Relaxed surfaces of CsMgSiTe3 (P21/c)

Miller indices refer to the conventional cell with roughly a = 9.3 Å, b = 12.0 Å, c = 8.7 Å, beta = 103.6°. A slab's termination, or an adsorbate's site, needn't be the most stable one. Unless it was free, the lattice is the bulk crystal's, which may come from another functional.

A (011) slab (12 Cs, 12 Mg, 12 Si and 36 Te atoms), relaxed in r2SCAN+rVV10 with the first 28 atoms held:
72
Lattice="8.9539 0 0 2.3241 14.2824 0 0 0 37.0264" pbc="T T F"
Cs 3.086 12.01 14.226
Mg 5.549 4.141 14.936
Mg 7.71 11.204 15.14
Cs 1.22 3.335 15.85
Te 3.918 6.092 16.117
Te 5.518 10.054 16.516
Te 5.08 14.127 16.824
Te 6.579 2.516 17.016
Te 9.279 12.592 16.999
Cs 1.924 9.107 17.58
Te 8.117 6.274 17.651
Si 5.526 12.027 18.119
Mg 4.387 1.442 18.452
Si 4.364 5.314 18.458
Si 6.571 4.53 18.568
Mg 6.548 8.402 18.575
Si 7.734 12.1 18.907
Cs 9.011 0.737 19.446
Te 2.819 3.57 19.376
Te 4.356 7.328 20.01
Te 3.981 11.534 20.027
Te 8.18 10 20.202
Te 7.741 14.073 20.511
Te 7.017 3.752 20.91
Cs 9.716 6.509 21.176
Mg 5.549 12.923 21.886
Mg 5.386 5.703 22.09
Cs 10.173 12.117 22.8
Mg 7.091 3.528 8.947
Cs 3.562 9.198 8.855
Te 6.28 11.704 9.091
Te 5.483 1.327 9.503
Te 5.201 5.35 9.837
Te 9.011 8.008 10.011
Te 9.448 3.73 10.159
Cs 1.931 0.221 10.625
Te 10.488 11.789 10.714
Si 5.504 3.206 11.237
Si 6.701 10.876 11.347
Mg 6.889 7.072 11.506
Si 8.887 10.015 11.518
Mg 8.843 13.851 11.541
Si 7.757 3.301 12.017
Te 5.168 9.093 12.315
Cs 2.415 6.4 12.522
Te 6.707 12.811 13.046
Te 3.918 2.807 13.075
Te 8.108 1.184 13.265
Te 7.735 5.296 13.573
Te 9.314 9.281 13.913
Te 1.621 0.563 23.113
Te 3.2 4.549 23.454
Te 2.828 8.66 23.761
Te 7.017 7.038 23.951
Te 6.552 11.316 23.981
Cs 8.52 3.444 24.504
Te 5.767 0.751 24.711
Si 3.178 6.543 25.01
Mg 4.046 2.772 25.521
Mg 4.416 10.276 25.485
Si 4.373 14.112 25.508
Si 6.559 13.251 25.679
Si 5.431 6.638 25.789
Te 2.772 12.338 26.313
Cs 9.005 9.623 26.401
Te 1.487 6.114 26.867
Te 1.925 1.836 27.015
Te 5.734 4.494 27.189
Te 5.452 8.517 27.523
Te 6.98 12.423 27.936
Mg 3.844 6.317 28.079
Cs 7.374 0.646 28.172
